Relaxed crystal structures

Ba5Ga6O14 (Cmc21), relaxed in HSE06:
{"group": "Cmc2_1", "cell": {"a": 12.114, "b": 11.735, "c": 11.453}, "sites": [["Ba", "4a", 0, 0.0133, 0], ["Ba", "8b", 0.1434, 0.3336, 0.0417], ["Ba", "8b", 0.1544, 0.3669, 0.4716], ["Ga", "4a", 0, 0.1994, 0.2807], ["Ga", "4a", 0, 0.4931, 0.7607], ["Ga", "8b", 0.1371, 0.1528, 0.7371], ["Ga", "8b", 0.2425, 0.0969, 0.258], ["O", "4a", 0, 0.1543, 0.6688], ["O", "4a", 0, 0.1953, 0.1243], ["O", "4a", 0, 0.3549, 0.3176], ["O", "4a", 0, 0.4962, 0.602], ["O", "8b", 0.1277, 0.4423, 0.8383], ["O", "8b", 0.1271, 0.1435, 0.3559], ["O", "8b", 0.1517, 0.1508, 0.8944], ["O", "8b", 0.2082, 0.0258, 0.6632], ["O", "8b", 0.2165, 0.276, 0.671]]}

Ba5Al6O14 (Cmc21), relaxed in HSE06:
{"group": "Cmc2_1", "cell": {"a": 11.823, "b": 11.416, "c": 11.349}, "sites": [["Ba", "4a", 0, 0.0124, 0], ["Ba", "8b", 0.1437, 0.3358, 0.0431], ["Ba", "8b", 0.1543, 0.364, 0.4716], ["Al", "4a", 0, 0.2012, 0.2793], ["Al", "4a", 0, 0.4945, 0.7628], ["Al", "8b", 0.1374, 0.1522, 0.7376], ["Al", "8b", 0.2437, 0.0979, 0.2584], ["O", "4a", 0, 0.1541, 0.6796], ["O", "4a", 0, 0.1945, 0.1282], ["O", "4a", 0, 0.3546, 0.3104], ["O", "4a", 0, 0.4936, 0.6085], ["O", "8b", 0.1276, 0.4433, 0.8328], ["O", "8b", 0.1261, 0.1451, 0.348], ["O", "8b", 0.1517, 0.1504, 0.8904], ["O", "8b", 0.2061, 0.0253, 0.6709], ["O", "8b", 0.2147, 0.2753, 0.6773]]}

Ca5Al6O14 (Cmc21), relaxed in HSE06:
{"group": "Cmc2_1", "cell": {"a": 11.278, "b": 10.985, "c": 10.302}, "sites": [["Ca", "4a", 0, 0.0252, 0], ["Ca", "8b", 0.142, 0.3178, 0.043], ["Ca", "8b", 0.1583, 0.3941, 0.4924], ["Al", "4a", 0, 0.2008, 0.3014], ["Al", "4a", 0, 0.4994, 0.7795], ["Al", "8b", 0.1434, 0.1458, 0.7336], ["Al", "8b", 0.2448, 0.0983, 0.2661], ["O", "4a", 0, 0.1258, 0.6757], ["O", "4a", 0, 0.1997, 0.1328], ["O", "4a", 0, 0.3539, 0.3537], ["O", "4a", 0, 0.4932, 0.1109], ["O", "8b", 0.127, 0.4361, 0.8571], ["O", "8b", 0.126, 0.131, 0.3687], ["O", "8b", 0.1599, 0.1492, 0.902], ["O", "8b", 0.2142, 0.2769, 0.6662], ["O", "8b", 0.2269, 0.0255, 0.6579]]}

Sr5Ga6O14 (Cmc21), relaxed in HSE06:
{"group": "Cmc2_1", "cell": {"a": 11.816, "b": 11.515, "c": 10.929}, "sites": [["Sr", "4a", 0, 0.0198, 0], ["Sr", "8b", 0.1428, 0.3236, 0.0413], ["Sr", "8b", 0.1568, 0.3846, 0.484], ["Ga", "4a", 0, 0.2004, 0.2927], ["Ga", "4a", 0, 0.4971, 0.7692], ["Ga", "8b", 0.1408, 0.1482, 0.7354], ["Ga", "8b", 0.243, 0.0978, 0.2623], ["O", "4a", 0, 0.1347, 0.668], ["O", "4a", 0, 0.1979, 0.128], ["O", "4a", 0, 0.3547, 0.3427], ["O", "4a", 0, 0.5055, 0.6035], ["O", "8b", 0.1271, 0.4383, 0.8507], ["O", "8b", 0.1273, 0.1367, 0.3676], ["O", "8b", 0.1558, 0.1493, 0.9003], ["O", "8b", 0.2207, 0.0253, 0.656], ["O", "8b", 0.2156, 0.2762, 0.6655]]}

Ra5Ga6O14 (Cmc21), relaxed in HSE06:
{"group": "Cmc2_1", "cell": {"a": 12.262, "b": 11.86, "c": 11.728}, "sites": [["Ra", "4a", 0, 0.0107, 0], ["Ra", "8b", 0.1447, 0.3369, 0.044], ["Ra", "8b", 0.1531, 0.3624, 0.469], ["Ga", "4a", 0, 0.1989, 0.2768], ["Ga", "4a", 0, 0.4923, 0.7594], ["Ga", "8b", 0.1357, 0.1543, 0.7397], ["Ga", "8b", 0.243, 0.0964, 0.2577], ["O", "4a", 0, 0.158, 0.6728], ["O", "4a", 0, 0.1943, 0.1244], ["O", "4a", 0, 0.3544, 0.3092], ["O", "4a", 0, 0.4926, 0.6042], ["O", "8b", 0.1277, 0.4443, 0.835], ["O", "8b", 0.1265, 0.1447, 0.3509], ["O", "8b", 0.1501, 0.1519, 0.8933], ["O", "8b", 0.2051, 0.0267, 0.6685], ["O", "8b", 0.2155, 0.2763, 0.6752]]}

Sr5Al6O14 (Cmc21), relaxed in HSE06:
{"group": "Cmc2_1", "cell": {"a": 11.553, "b": 11.188, "c": 10.762}, "sites": [["Sr", "4a", 0, 0.0181, 0], ["Sr", "8b", 0.1421, 0.3268, 0.0403], ["Sr", "8b", 0.156, 0.3774, 0.479], ["Al", "4a", 0, 0.2019, 0.2895], ["Al", "4a", 0, 0.4959, 0.7679], ["Al", "8b", 0.1401, 0.1494, 0.7331], ["Al", "8b", 0.243, 0.0988, 0.2603], ["O", "4a", 0, 0.1448, 0.6728], ["O", "4a", 0, 0.1962, 0.1298], ["O", "4a", 0, 0.3554, 0.329], ["O", "4a", 0, 0.5001, 0.6055], ["O", "8b", 0.1278, 0.4397, 0.8419], ["O", "8b", 0.1271, 0.1416, 0.3594], ["O", "8b", 0.1544, 0.1495, 0.894], ["O", "8b", 0.2137, 0.024, 0.6612], ["O", "8b", 0.216, 0.2754, 0.6694]]}
